Relaxed point defects in Zr2Sc3Sb3Zn (P63/mcm)

Each is one defect in a periodic cell, named by the atoms that it adds and removes. Nearby atoms may have rearranged, and its site needn't be the most stable one. Unless it was free, the lattice is the bulk crystal's, which may come from another functional.

One Sc vacancy (Sb18Sc17Zn6Zr12), relaxed in r2SCAN+rVV10:
53
Lattice="8.626 0 -5.8439 -4.313 7.4703 -5.8439 4.313 7.4703 5.8439" pbc="T T T"
Zn 4.483 7.47 -8.803
Sb 6.99 2.835 -7.319
Sb -1.085 7.47 -7.349
Sc 1.95 7.47 -7.321
Sb 6.99 12.105 -7.319
Sc 5.496 5.372 -7.249
Sb 7.515 7.47 -7.244
Sc 5.496 9.569 -7.249
Zn 4.337 7.47 -5.908
Zn -3.922 7.47 -5.51
Sc 7.39 2.027 -4.389
Sb 1.629 2.855 -4.39
Sb 5.939 4.639 -4.362
Sc 3.127 5.481 -4.387
Sb 0.946 7.47 -4.401
Sb 9.7 7.47 -4.358
Sc 3.127 9.46 -4.387
Sb 5.939 10.301 -4.362
Sb 1.629 12.085 -4.39
Sc 7.39 12.913 -4.389
Sc 6.661 7.47 -4.324
Zr 4.3 2.488 -2.926
Zr -0.011 4.997 -2.905
Zr 8.637 4.955 -2.938
Zr -0.011 9.943 -2.905
Zr 8.637 9.985 -2.938
Zr 4.3 12.452 -2.926
Zn 4.296 7.47 -2.833
Sc 1.142 2.004 -1.526
Sb 2.666 4.634 -1.474
Sc 5.514 5.427 -1.457
Sc 1.877 7.47 -1.487
Sb 7.644 7.47 -1.482
Sc 5.514 9.514 -1.457
Sb 2.666 10.306 -1.474
Sc 1.142 12.937 -1.526
Sb 6.978 2.82 -1.448
Sc 10.732 7.47 -1.401
Sb 6.978 12.121 -1.448
Zr 4.31 2.489 -0.015
Zr 0.008 4.969 0.012
Zr 8.621 4.978 -0.009
Zn 4.253 7.47 -0.012
Zr 0.008 9.972 0.012
Zr 8.621 9.963 -0.009
Zr 4.31 12.452 -0.015
Sb 1.606 2.639 1.446
Sc 3.091 5.331 1.45
Sc 6.68 7.47 1.388
Sc 3.091 9.61 1.45
Sb 1.606 12.302 1.446
Sb 9.635 7.47 1.457
Zn 4.287 7.47 2.722

One Zr vacancy (Sb18Sc18Zn6Zr11, net moment 2.6 μB), relaxed in r2SCAN+rVV10:
53
Lattice="8.626 0 -5.8439 -4.313 7.4703 -5.8439 4.313 7.4703 5.8439" pbc="T T T"
Zn 4.32 7.475 -8.766
Sb 6.986 2.83 -7.312
Sc 5.494 5.42 -7.308
Sb -1.034 7.468 -7.302
Sc 1.965 7.461 -7.303
Sc 5.506 9.518 -7.31
Sb 6.988 12.119 -7.312
Zr 4.325 2.497 -5.844
Zr 0 4.98 -5.811
Zn 4.328 7.462 -5.844
Sc 7.441 2.048 -4.38
Sb 1.624 2.829 -4.376
Sb 5.944 4.635 -4.376
Sc 3.136 5.413 -4.378
Sc -1.943 7.479 -4.378
Sb 1.051 7.462 -4.376
Sc 6.679 7.473 -4.38
Sb 9.668 7.475 -4.376
Sc 3.147 9.509 -4.385
Sb 5.951 10.311 -4.386
Sb 1.641 12.102 -4.386
Sc 7.444 12.912 -4.385
Zr 8.626 4.98 -3.005
Zr 4.313 2.491 -2.922
Zn 4.313 7.462 -2.922
Zr 0 9.96 -2.922
Zr 8.626 9.96 -2.922
Zr 4.313 12.451 -2.922
Zr 0 4.98 -2.839
Sc 1.185 2.048 -1.464
Sb 7.002 2.829 -1.468
Sb 2.682 4.635 -1.468
Sc 5.49 5.413 -1.466
Sb -1.042 7.475 -1.468
Sc 1.947 7.473 -1.464
Sb 7.575 7.462 -1.468
Sc 10.569 7.479 -1.466
Sc 5.479 9.509 -1.459
Sb 2.675 10.311 -1.458
Sb 6.985 12.102 -1.458
Sc 1.182 12.912 -1.459
Zn 0 0.017 0
Zr 4.301 2.497 0
Zr 8.626 4.98 -0.033
Zn 4.298 7.462 0
Zr 0 9.947 0
Sb 1.64 2.83 1.468
Sc 3.132 5.42 1.464
Sc 6.661 7.461 1.459
Sb 9.66 7.468 1.458
Sc 3.12 9.518 1.466
Sb 1.638 12.119 1.468
Zn 4.306 7.475 2.922

One Zn vacancy (Sb18Sc18Zn5Zr12), relaxed in r2SCAN+rVV10:
53
Lattice="8.626 0 -5.8439 -4.313 7.4703 -5.8439 4.313 7.4703 5.8439" pbc="T T T"
Zn 4.313 7.47 -8.663
Sb 6.999 2.818 -7.314
Sc 5.509 5.399 -7.293
Sb -1.059 7.47 -7.314
Sc 1.921 7.47 -7.293
Sc 5.509 9.542 -7.293
Sb 6.999 12.122 -7.314
Zr 4.319 2.487 -5.844
Zr -0.006 4.984 -5.844
Zn 4.313 7.47 -5.831
Sc 7.478 1.989 -4.41
Sb 1.629 2.821 -4.379
Sb 5.958 4.62 -4.38
Sc 3.127 5.417 -4.373
Sc -2.016 7.47 -4.41
Sb 1.022 7.47 -4.38
Sc 6.684 7.47 -4.373
Sb 9.681 7.47 -4.379
Sc 3.127 9.524 -4.373
Sb 5.958 10.32 -4.38
Sb 1.629 12.12 -4.379
Sc 7.478 12.952 -4.41
Zr 4.313 2.488 -2.922
Zr -0.001 4.979 -2.922
Zr 8.627 4.979 -2.922
Zn 4.313 7.47 -2.922
Zr -0.001 9.961 -2.922
Zr 8.627 9.961 -2.922
Zr 4.313 12.452 -2.922
Sb 6.997 2.821 -1.465
Sb 2.668 4.62 -1.464
Sc 5.499 5.417 -1.471
Sb -1.055 7.47 -1.465
Sc 1.942 7.47 -1.471
Sb 7.604 7.47 -1.464
Sc 5.499 9.524 -1.471
Sb 2.668 10.32 -1.464
Sb 6.997 12.12 -1.465
Sc 1.148 1.989 -1.434
Sc 10.642 7.47 -1.434
Sc 1.148 12.952 -1.434
Zr 4.307 2.487 0
Zr 0 4.974 0
Zr 8.632 4.984 0
Zn 4.313 7.47 -0.013
Zr 0 9.967 0
Sc 3.117 5.399 1.45
Sc 6.705 7.47 1.45
Sc 3.117 9.542 1.45
Sb 1.627 2.818 1.47
Sb 9.685 7.47 1.47
Sb 1.627 12.122 1.47
Zn 4.313 7.47 2.819

One Sb vacancy (Sb17Sc18Zn6Zr12), relaxed in r2SCAN+rVV10:
53
Lattice="8.626 0 -5.8439 -4.313 7.4703 -5.8439 4.313 7.4703 5.8439" pbc="T T T"
Zn 4.359 7.47 -8.867
Sc 1.973 7.47 -7.375
Sb 6.978 2.842 -7.317
Sc 5.498 5.466 -7.309
Sc 5.498 9.475 -7.309
Sb 6.978 12.099 -7.317
Sb -0.994 7.47 -7.247
Zr 4.304 2.502 -5.842
Zr 8.619 4.97 -5.842
Zn -4.268 7.47 -5.787
Zn 4.233 7.47 -5.797
Zr 8.619 9.97 -5.842
Zr 4.304 12.438 -5.842
Sc 7.415 2.085 -4.398
Sb 1.623 2.826 -4.382
Sb 5.9 4.679 -4.387
Sc 3.035 5.466 -4.383
Sc -1.809 7.47 -4.378
Sc 6.687 7.47 -4.415
Sb 9.663 7.47 -4.354
Sc 3.035 9.475 -4.383
Sb 5.9 10.262 -4.387
Sb 1.623 12.115 -4.382
Sc 7.415 12.856 -4.398
Zr 4.304 2.507 -2.92
Zr -0.002 4.965 -2.916
Zr 8.616 4.973 -2.932
Zn 4.238 7.47 -2.945
Zr -0.002 9.976 -2.916
Zr 8.616 9.968 -2.932
Zr 4.304 12.433 -2.92
Sc 1.177 2.043 -1.468
Sb 6.988 2.816 -1.472
Sc 5.515 5.429 -1.454
Sb -0.988 7.47 -1.52
Sb 7.595 7.47 -1.461
Sc 10.605 7.47 -1.457
Sc 5.515 9.511 -1.454
Sb 6.988 12.125 -1.472
Sc 1.177 12.897 -1.468
Sb 2.676 4.657 -1.445
Sc 1.949 7.47 -1.393
Sb 2.676 10.284 -1.445
Zr 4.307 2.503 -0.013
Zn 4.335 7.47 0.018
Zr 4.307 12.437 -0.013
Sb 9.67 7.47 1.434
Sb 1.633 2.808 1.456
Sc 3.111 5.422 1.465
Sc 6.703 7.47 1.477
Sc 3.111 9.519 1.465
Sb 1.633 12.133 1.456
Zn 4.324 7.47 2.908
